Relaxed structures from a DFT study of Cl on O's site in amorphous InGaZnO4

They can include metastable forms and reference structures, such as a clean host or a free molecule. Learned potentials proposed many of the starting structures, and made any amorphous part.

A periodic cell (ClGa24In24O95Zn24, charge +1), relaxed in r2SCAN:
168
Lattice="12.747 0 0 0 12.747 0 0 0 12.747" pbc="T T T"
In 8.774 1.812 0.125
O 6.845 2.952 0.109
O 2.73 4.398 0.12
O 10.062 3.451 0.203
O 3.835 7.063 0.202
In 7.073 10.186 0.167
O 8.262 12.275 0.248
O 6.776 5.725 0.347
O 10.441 6.931 0.276
O 11.289 0.139 0.649
Zn 5.201 1.938 0.567
O 6.038 8.377 0.591
Ga 10.023 11.514 0.553
O 9.074 9.634 0.68
In 3.366 11.63 0.659
In 0.081 3.161 0.773
O 1.004 6.725 1.137
O 1.529 12.62 1.086
Zn 3.893 8.718 1.321
O 12.524 10.308 1.396
O 3.982 0.794 1.534
Zn 6.978 7.124 1.716
Zn 6.725 4.254 1.813
Zn 3.357 3.974 1.886
Zn 10.097 3.988 2.039
Ga 10.357 6.938 2.096
Zn 12.433 12.212 2.135
O 8.221 1.697 2.157
O 1.715 2.946 2.164
O 5.098 3.238 2.181
Ga 2.17 1.143 2.334
O 11.536 2.676 2.352
O 3.904 10.427 2.415
O 7.043 10.374 2.376
O 9.681 11.472 2.502
In 7.801 12.46 2.474
O 11.271 5.465 2.615
O 8.569 7.267 2.718
In 8.985 9.411 2.842
O 8.336 4.396 2.921
O 10.937 8.454 2.946
O 3.438 7.765 2.999
In 1.501 6.824 3.124
Ga 12.388 9.547 3.054
O 6.184 6.068 3.232
Zn 5.083 1.598 3.299
Ga 5.487 10.633 3.344
O 0.579 0.811 3.413
O 3.006 5.158 3.466
O 5.913 12.447 3.62
Ga 4.454 6.403 3.727
O 1.093 8.792 3.932
O 11.995 11.109 3.935
O 3.199 1.541 3.968
Ga 11.933 2.12 4.049
In 8.428 2.521 4.1
Zn 2.975 9.595 4.13
Ga 8.007 5.882 4.187
O 8.384 0.277 4.575
In 2.28 3.471 4.619
In 10.087 11.73 4.633
In 11.405 5.213 4.677
O 5.099 9.52 4.739
O 6.458 2.04 4.826
O 10.247 3.3 4.8
O 0.509 6.261 4.88
O 8.961 9.855 4.859
O 2.362 11.42 4.926
Zn 0.399 12.336 4.902
O 0.22 3.429 4.974
O 9.671 6.357 4.989
O 11.271 0.772 5.13
Ga 3.209 0.252 5.304
Ga 6.649 0.215 5.394
O 4.441 6.85 5.493
O 7.603 4.548 5.567
O 4.051 3.529 5.811
O 7.347 7.226 5.835
Zn 5.931 3.604 5.867
Ga 5.722 8.184 5.853
In 9.462 8.182 6.046
In 0.533 7.957 6.064
O 11.498 8.941 6.085
O 4.831 12.69 6.05
O 2.11 1.157 6.492
Zn 9.575 3.863 6.626
Zn 3.761 5.457 6.626
O 2.248 9.035 6.598
O 11.414 4.918 6.845
Zn 1.864 10.875 6.772
O 10.129 11.707 6.763
O 0.181 11.932 6.799
O 1.976 4.331 6.858
Ga 0.19 3.829 6.986
Ga 7.325 5.732 7.123
Zn 11.668 10.502 7.125
O 7.109 12.244 7.104
In 10.851 0.905 7.25
O 9.253 2.137 7.544
O 5.612 5.015 7.46
O 12.538 2.131 7.586
In 3.155 2.586 7.576
O 5.482 8.703 7.589
Ga 8.591 11.365 7.717
O 8.368 9.532 7.824
Ga 0.973 0.496 7.995
O 10.086 7.259 7.955
O 8.654 4.797 8.098
In 5.198 12.338 8.061
O 0.237 7.273 8.238
In 3.558 8.914 8.236
O 3.366 6.755 8.261
O 4.76 1.627 8.421
Ga 11.511 6.015 8.415
O 2.256 11.855 8.416
O 7.094 6.881 8.785
O 0.186 4.531 8.893
Zn 9.938 8.994 8.915
O 11.608 9.977 9.032
In 1.641 5.959 9.145
O 11.973 0.29 9.178
O 1.801 1.713 9.248
In 5.176 6.144 9.194
O 4.69 10.654 9.202
In 6.83 8.977 9.294
O 9.37 11.778 9.334
In 8.771 2.876 9.444
Cl 3.294 4.119 9.583
In 8.931 6.337 9.643
Zn 0.206 8.673 9.729
O 2.142 9.342 9.764
In 12.633 2.522 9.852
O 6.732 3.283 9.998
Ga 11.199 11.556 10.026
O 6.135 0.122 10.077
Ga 5.601 1.889 10.052
O 10.745 3.163 10.145
Ga 2.076 11.2 10.128
O 10.948 6.014 10.215
O 8.864 8.321 10.435
O 5.088 7.933 10.535
Zn 8.088 12.283 10.708
O 6.958 10.466 10.788
O 8.66 1.36 10.898
Ga 5.192 11.439 10.861
Zn 2.568 1.328 11.035
O 8.696 4.77 11.007
O 1.933 6.785 11.009
O 5.419 5.313 11.104
O 0.489 11.342 11.084
O 3.275 12.186 11.162
Zn 3.166 8.398 11.261
O 4.367 2.105 11.482
Ga 10.622 4.48 11.455
Ga 7.03 4.352 11.637
O 12.356 8.417 11.563
O 10.539 10.848 11.609
Zn 4.126 4.012 11.716
O 0.736 1.919 11.807
In 10.257 8.729 11.944
O 12.387 4.687 12.192
Ga 5.524 6.94 12.185
Zn 0.149 0.087 12.307
Zn 12.312 6.625 12.448
Zn 0.66 9.805 12.546
Ga 2.26 6.14 12.698
O 2.655 9.665 12.69
O 5.314 11.324 12.685

A periodic cell (ClGa24In24O95Zn24, charge +1), relaxed in HSE06:
168
Lattice="12.747 0 0 0 12.747 0 0 0 12.747" pbc="T T T"
In 8.729 1.831 0.119
O 6.823 2.963 0.092
O 2.777 4.423 0.128
O 10.011 3.455 0.2
O 3.838 7.085 0.177
In 7.064 10.184 0.161
O 8.255 12.284 0.246
O 6.757 5.722 0.34
O 10.445 6.966 0.299
Ga 10.008 11.529 0.54
Zn 5.172 1.942 0.563
O 6.052 8.374 0.585
O 11.308 0.107 0.657
O 9.066 9.652 0.67
In 3.376 11.624 0.66
In 0.083 3.14 0.756
O 1.552 12.618 1.076
O 1.017 6.7 1.164
Zn 3.897 8.717 1.324
O 12.587 10.286 1.431
O 3.992 0.774 1.558
Zn 6.976 7.108 1.715
Zn 6.715 4.246 1.8
Zn 3.339 3.967 1.906
Zn 10.101 3.995 2.029
O 8.19 1.686 2.145
O 1.709 2.92 2.103
Ga 10.345 6.951 2.114
Zn 12.457 12.183 2.127
O 5.088 3.229 2.172
Ga 2.177 1.14 2.328
O 11.543 2.68 2.335
O 3.921 10.422 2.42
O 7.045 10.38 2.37
O 9.673 11.473 2.498
In 7.804 12.453 2.472
O 11.244 5.475 2.631
O 8.562 7.283 2.721
In 8.984 9.422 2.831
O 8.321 4.389 2.921
O 10.93 8.47 2.947
O 3.436 7.74 2.993
In 1.507 6.82 3.144
Ga 12.391 9.539 3.078
O 6.18 6.072 3.245
Zn 5.079 1.599 3.305
O 0.588 0.801 3.401
Ga 5.5 10.629 3.353
O 3.003 5.141 3.5
O 5.927 12.439 3.628
Ga 4.452 6.396 3.744
O 1.101 8.784 3.948
O 11.987 11.102 3.945
O 3.189 1.565 3.979
Ga 11.956 2.115 4.021
In 8.436 2.51 4.072
Zn 2.973 9.611 4.109
Ga 8.003 5.871 4.186
O 8.391 0.278 4.559
In 10.087 11.733 4.622
In 2.296 3.477 4.68
In 11.396 5.203 4.678
O 5.11 9.512 4.742
O 6.479 2.046 4.819
O 10.229 3.304 4.791
O 8.985 9.849 4.847
O 0.486 6.276 4.878
O 2.376 11.432 4.932
Zn 0.398 12.335 4.894
O 0.224 3.423 4.956
O 9.667 6.356 4.978
O 11.268 0.781 5.106
Ga 3.216 0.265 5.309
Ga 6.659 0.224 5.385
O 4.442 6.848 5.503
O 7.602 4.566 5.581
O 4.074 3.518 5.86
Zn 5.952 3.597 5.884
O 7.35 7.24 5.852
Ga 5.721 8.182 5.867
In 9.478 8.174 6.021
In 0.532 7.953 6.077
O 11.506 8.931 6.101
O 4.84 12.713 6.053
O 2.116 1.149 6.504
Zn 9.554 3.866 6.62
O 2.219 9.038 6.641
Zn 3.783 5.452 6.656
O 1.973 4.291 6.823
O 11.419 4.911 6.84
Zn 1.863 10.888 6.769
O 10.123 11.727 6.752
O 0.174 11.937 6.785
Ga 0.188 3.821 6.983
Ga 7.334 5.751 7.131
Zn 11.657 10.514 7.117
O 7.117 12.254 7.091
In 10.853 0.917 7.218
O 5.627 5.047 7.481
O 9.272 2.143 7.557
O 12.531 2.126 7.579
In 3.151 2.563 7.594
O 5.468 8.688 7.608
Ga 8.594 11.374 7.712
O 8.361 9.55 7.83
O 10.084 7.254 7.936
Ga 0.956 0.486 8
O 8.653 4.805 8.103
In 5.225 12.351 8.053
In 3.55 8.908 8.243
O 3.352 6.751 8.284
O 0.236 7.263 8.25
O 4.752 1.615 8.44
Ga 11.509 6.013 8.403
O 2.215 11.848 8.429
O 7.11 6.897 8.801
O 0.206 4.523 8.881
Zn 9.934 8.982 8.899
O 11.597 9.981 9.024
O 11.967 0.285 9.166
O 1.79 1.718 9.24
In 1.629 5.964 9.176
In 5.185 6.179 9.191
O 4.674 10.685 9.177
In 6.845 8.976 9.288
O 9.36 11.79 9.329
In 8.781 2.873 9.447
Cl 3.299 4.129 9.553
In 8.942 6.337 9.641
Zn 0.198 8.687 9.736
In 12.626 2.516 9.836
O 2.153 9.338 9.773
O 6.746 3.267 9.996
Ga 11.177 11.557 10.009
O 6.139 0.121 10.082
Ga 5.606 1.886 10.058
Ga 2.079 11.194 10.136
O 10.749 3.149 10.153
O 10.945 5.986 10.193
O 8.897 8.312 10.436
O 5.094 7.938 10.532
Zn 8.083 12.293 10.706
O 6.945 10.45 10.781
Ga 5.188 11.434 10.846
O 8.658 1.37 10.903
Zn 2.567 1.327 11.019
O 8.693 4.78 11
O 1.915 6.776 11.03
O 5.432 5.324 11.08
O 0.499 11.33 11.089
O 3.276 12.186 11.161
Zn 3.165 8.393 11.27
O 4.363 2.115 11.474
Ga 10.613 4.465 11.454
Ga 7.029 4.357 11.621
O 12.348 8.417 11.57
O 10.537 10.855 11.603
Zn 4.131 4.027 11.685
O 0.719 1.916 11.788
In 10.259 8.742 11.95
O 12.354 4.681 12.223
Ga 5.529 6.947 12.176
Zn 0.158 0.078 12.305
Zn 12.306 6.626 12.485
Zn 0.665 9.804 12.549
Ga 2.271 6.146 12.715
O 2.668 9.672 12.697
O 5.309 11.31 12.667

A periodic cell (ClGa24In24O95Zn24, charge -1), relaxed in r2SCAN:
168
Lattice="12.747 0 0 0 12.747 0 0 0 12.747" pbc="T T T"
O 5.377 11.405 0.004
In 8.691 1.849 0.137
O 6.789 2.987 0.099
O 2.737 4.424 0.066
O 10.078 3.415 0.192
O 3.885 7.047 0.235
In 7.096 10.179 0.182
O 10.434 6.948 0.308
O 8.314 12.354 0.295
O 6.794 5.749 0.351
Zn 5.122 1.993 0.534
Ga 10.04 11.549 0.548
O 11.377 0.085 0.645
In 3.382 11.63 0.647
In 12.7 3.077 0.737
O 6.053 8.413 0.721
O 9.123 9.685 0.692
O 1.037 6.732 1.09
O 1.537 12.587 1.081
Zn 3.915 8.712 1.322
O 12.579 10.232 1.411
O 3.948 0.823 1.522
Zn 6.678 4.278 1.824
Zn 6.981 7.118 1.769
Zn 3.278 3.974 1.851
Zn 10.046 3.954 2.039
O 1.637 2.928 2.078
Ga 10.351 6.917 2.129
Zn 12.486 12.129 2.133
O 8.142 1.741 2.179
O 5.045 3.261 2.163
Ga 2.137 1.15 2.318
O 11.439 2.588 2.345
O 3.889 10.434 2.386
O 7.083 10.427 2.387
O 9.705 11.501 2.526
In 7.814 12.487 2.487
O 11.26 5.413 2.56
O 8.574 7.286 2.75
In 9.014 9.431 2.84
O 8.315 4.399 2.919
O 3.476 7.741 2.998
O 10.943 8.435 2.967
In 1.53 6.811 3.085
Ga 12.427 9.492 3.09
O 6.198 6.008 3.232
Zn 5.055 1.637 3.289
Ga 5.474 10.675 3.28
O 0.564 0.765 3.414
O 3.012 5.137 3.466
O 5.886 12.491 3.599
Ga 4.475 6.387 3.737
O 1.145 8.738 3.88
O 3.163 1.587 3.962
Ga 11.893 2.035 4.028
O 12.009 11.061 3.953
In 8.379 2.533 4.124
Ga 8.007 5.87 4.212
Zn 2.991 9.545 4.216
O 8.363 0.259 4.592
In 11.442 5.115 4.622
O 5.155 9.524 4.642
In 10.1 11.72 4.642
In 2.22 3.499 4.66
O 10.2 3.249 4.807
O 0.512 6.181 4.791
O 6.426 2.058 4.86
O 0.118 3.384 4.899
O 9.725 6.282 4.923
O 9.041 9.801 4.879
O 2.361 11.426 4.881
Zn 0.418 12.28 4.935
O 11.278 0.715 5.172
Ga 3.195 0.249 5.259
Ga 6.611 0.225 5.4
O 4.591 6.872 5.484
O 7.624 4.554 5.605
O 4.063 3.588 5.816
O 7.426 7.241 5.812
Ga 5.826 8.263 5.808
Zn 5.944 3.617 5.957
In 9.635 8.095 5.959
O 4.802 12.683 6.045
O 11.682 8.778 6.075
In 0.735 7.711 6.201
O 2.343 9.098 6.397
O 2.068 1.073 6.471
Zn 9.515 3.888 6.616
Zn 3.804 5.448 6.582
O 1.852 4 6.75
O 11.367 4.91 6.838
Zn 1.989 10.879 6.804
O 10.148 11.622 6.767
O 0.226 11.821 6.847
Ga 0.08 3.744 7.001
Zn 11.714 10.371 7.082
O 7.08 12.279 7.108
Ga 7.302 5.802 7.166
In 10.781 0.843 7.304
O 2.385 6.59 7.297
O 5.436 8.958 7.445
O 9.223 2.148 7.536
In 3.124 2.511 7.54
O 5.613 5.048 7.48
O 12.462 2.049 7.593
Ga 8.566 11.402 7.716
O 9.987 7.259 7.925
Ga 0.966 0.437 8.008
In 3.478 8.384 8.009
O 8.271 9.624 7.955
O 8.623 4.827 8.134
In 5.134 12.274 8.066
O 4.745 1.598 8.383
Ga 11.407 6.012 8.419
O 0.053 7.309 8.385
O 2.393 11.896 8.413
O 7.048 6.99 8.765
O 0.139 4.491 8.878
Zn 9.846 8.975 8.914
O 11.524 9.966 9.026
In 1.546 5.977 9.112
O 12.026 0.251 9.215
O 1.782 1.7 9.233
In 5.063 6.36 9.188
In 6.643 9.143 9.282
O 4.834 10.654 9.338
O 9.397 12.007 9.255
In 8.732 2.902 9.432
Cl 3.285 4.186 9.441
O 2.174 9.3 9.617
In 8.831 6.38 9.696
In 12.612 2.495 9.848
Zn 0.198 8.747 9.771
Ga 5.562 1.921 10.011
O 6.693 3.309 9.977
Ga 11.136 11.558 9.973
O 6.159 0.196 10.084
O 10.719 3.139 10.127
Ga 2.209 11.128 10.091
O 10.858 5.987 10.207
O 8.897 8.325 10.506
Zn 8.107 12.341 10.694
O 5.288 8.127 10.751
O 8.634 1.416 10.911
O 2.061 6.798 10.931
O 7.091 10.584 10.859
Ga 5.279 11.529 10.929
Zn 2.55 1.317 11.013
O 8.658 4.761 11.023
O 5.417 5.392 11.066
Zn 3.294 8.455 11.119
O 0.617 11.241 11.071
O 3.319 12.204 11.168
O 4.32 2.166 11.434
Ga 10.59 4.466 11.425
Zn 4.09 4.092 11.595
Ga 6.97 4.376 11.61
O 12.385 8.385 11.601
O 10.53 10.883 11.577
O 0.697 1.869 11.788
In 10.304 8.748 11.961
O 12.351 4.66 12.172
Ga 5.58 6.985 12.237
Zn 0.199 12.733 12.252
Zn 12.292 6.586 12.507
Ga 2.307 6.183 12.644
O 2.74 9.646 12.621
Zn 0.747 9.752 12.562

A periodic cell (ClGa24In24O95Zn24, charge -1), relaxed in HSE06:
168
Lattice="12.747 0 0 0 12.747 0 0 0 12.747" pbc="T T T"
In 8.657 1.861 0.135
O 6.772 3.002 0.088
O 2.799 4.458 0.081
O 3.865 7.114 0.127
O 10.024 3.421 0.191
In 7.089 10.175 0.18
O 6.771 5.754 0.345
O 10.439 6.984 0.34
O 8.32 12.371 0.304
Zn 5.1 1.999 0.531
Ga 10.035 11.56 0.545
In 3.389 11.623 0.646
O 11.385 0.07 0.658
In 12.708 3.06 0.722
O 6.059 8.411 0.722
O 9.116 9.704 0.69
O 1.049 6.699 1.106
O 1.553 12.574 1.081
Zn 3.921 8.717 1.311
O 12.585 10.221 1.425
O 3.954 0.806 1.537
Zn 6.672 4.271 1.819
Zn 6.981 7.103 1.77
Zn 3.266 3.966 1.871
O 1.642 2.895 2.018
Zn 10.054 3.965 2.029
Zn 12.497 12.114 2.133
O 8.114 1.738 2.174
O 5.039 3.25 2.16
Ga 10.343 6.931 2.155
Ga 2.146 1.139 2.313
O 11.455 2.598 2.329
O 3.903 10.434 2.391
O 7.089 10.436 2.382
O 9.701 11.501 2.531
In 7.824 12.487 2.488
O 11.241 5.425 2.577
O 8.568 7.306 2.757
In 9.017 9.443 2.835
O 8.307 4.399 2.92
O 3.484 7.689 2.947
O 10.938 8.447 2.984
In 1.536 6.809 3.094
Ga 12.43 9.491 3.101
O 6.194 5.998 3.236
Zn 5.055 1.633 3.293
Ga 5.488 10.673 3.285
O 0.577 0.761 3.41
O 2.999 5.112 3.496
O 5.902 12.484 3.607
Ga 4.471 6.366 3.737
O 1.173 8.745 3.848
O 3.159 1.592 3.974
Ga 11.916 2.035 4.005
O 12.01 11.059 3.959
In 8.384 2.535 4.102
Ga 8.002 5.865 4.218
Zn 2.99 9.573 4.182
O 8.373 0.263 4.579
In 11.446 5.104 4.622
O 5.154 9.507 4.627
In 10.105 11.723 4.637
In 2.233 3.485 4.701
O 10.19 3.253 4.798
O 0.489 6.212 4.782
O 6.445 2.068 4.857
O 0.128 3.387 4.878
O 9.728 6.277 4.913
O 9.068 9.796 4.874
O 2.381 11.43 4.899
Zn 0.425 12.277 4.931
O 11.273 0.725 5.145
Ga 3.21 0.254 5.274
Ga 6.627 0.24 5.39
O 4.576 6.865 5.473
O 7.628 4.563 5.615
O 7.418 7.242 5.805
Ga 5.81 8.25 5.807
O 4.065 3.576 5.859
In 9.672 8.086 5.921
Zn 5.952 3.618 5.973
O 11.699 8.773 6.085
O 4.821 12.698 6.052
In 0.733 7.692 6.226
O 2.308 9.08 6.446
O 2.083 1.057 6.49
Zn 9.5 3.892 6.609
Zn 3.818 5.449 6.604
O 1.842 3.967 6.754
O 11.377 4.909 6.835
Zn 1.984 10.876 6.811
O 10.145 11.641 6.761
O 0.219 11.824 6.833
Ga 0.076 3.738 7.024
Zn 11.709 10.377 7.084
O 7.103 12.312 7.101
Ga 7.315 5.82 7.17
In 10.786 0.855 7.265
O 2.361 6.559 7.304
O 5.41 8.937 7.44
O 5.629 5.071 7.485
O 12.458 2.035 7.582
O 9.245 2.157 7.551
In 3.111 2.495 7.563
Ga 8.574 11.424 7.724
O 9.977 7.274 7.899
Ga 0.955 0.419 8.015
In 3.459 8.35 8.022
O 8.243 9.663 7.987
O 8.63 4.84 8.138
In 5.186 12.307 8.064
O 4.739 1.599 8.402
Ga 11.38 6.024 8.399
O 0.045 7.288 8.391
O 2.345 11.877 8.434
O 7.061 7.008 8.767
O 0.143 4.453 8.883
Zn 9.822 8.979 8.91
O 11.516 9.963 9.024
In 1.525 5.948 9.113
O 12.027 0.244 9.209
O 1.772 1.7 9.229
In 5.079 6.383 9.181
In 6.612 9.165 9.263
O 4.867 10.692 9.309
O 9.4 12.015 9.262
In 8.742 2.899 9.437
Cl 3.298 4.196 9.42
O 2.182 9.29 9.641
In 8.831 6.385 9.698
In 12.599 2.469 9.84
Zn 0.191 8.732 9.781
Ga 5.57 1.929 10.02
O 6.707 3.307 9.974
Ga 11.133 11.553 9.965
O 6.162 0.207 10.095
O 10.717 3.11 10.148
Ga 2.198 11.116 10.107
O 10.847 5.954 10.178
O 8.94 8.308 10.519
O 5.316 8.15 10.739
Zn 8.112 12.343 10.701
O 8.611 1.429 10.918
O 2.002 6.768 10.926
O 7.089 10.583 10.868
Ga 5.284 11.532 10.921
Zn 2.556 1.311 10.995
O 8.655 4.777 11.021
O 5.436 5.409 11.042
Zn 3.288 8.429 11.137
O 0.613 11.24 11.081
O 3.322 12.197 11.164
O 4.318 2.179 11.428
Ga 10.58 4.449 11.423
Zn 4.102 4.111 11.568
Ga 6.973 4.383 11.6
O 12.375 8.387 11.613
O 10.531 10.891 11.578
O 0.686 1.865 11.777
In 10.31 8.763 11.977
O 12.316 4.653 12.204
Ga 5.593 7.004 12.216
Zn 0.202 12.731 12.263
Zn 12.282 6.586 12.54
Ga 2.304 6.185 12.637
O 2.736 9.667 12.628
Zn 0.743 9.757 12.568
O 5.371 11.39 12.74
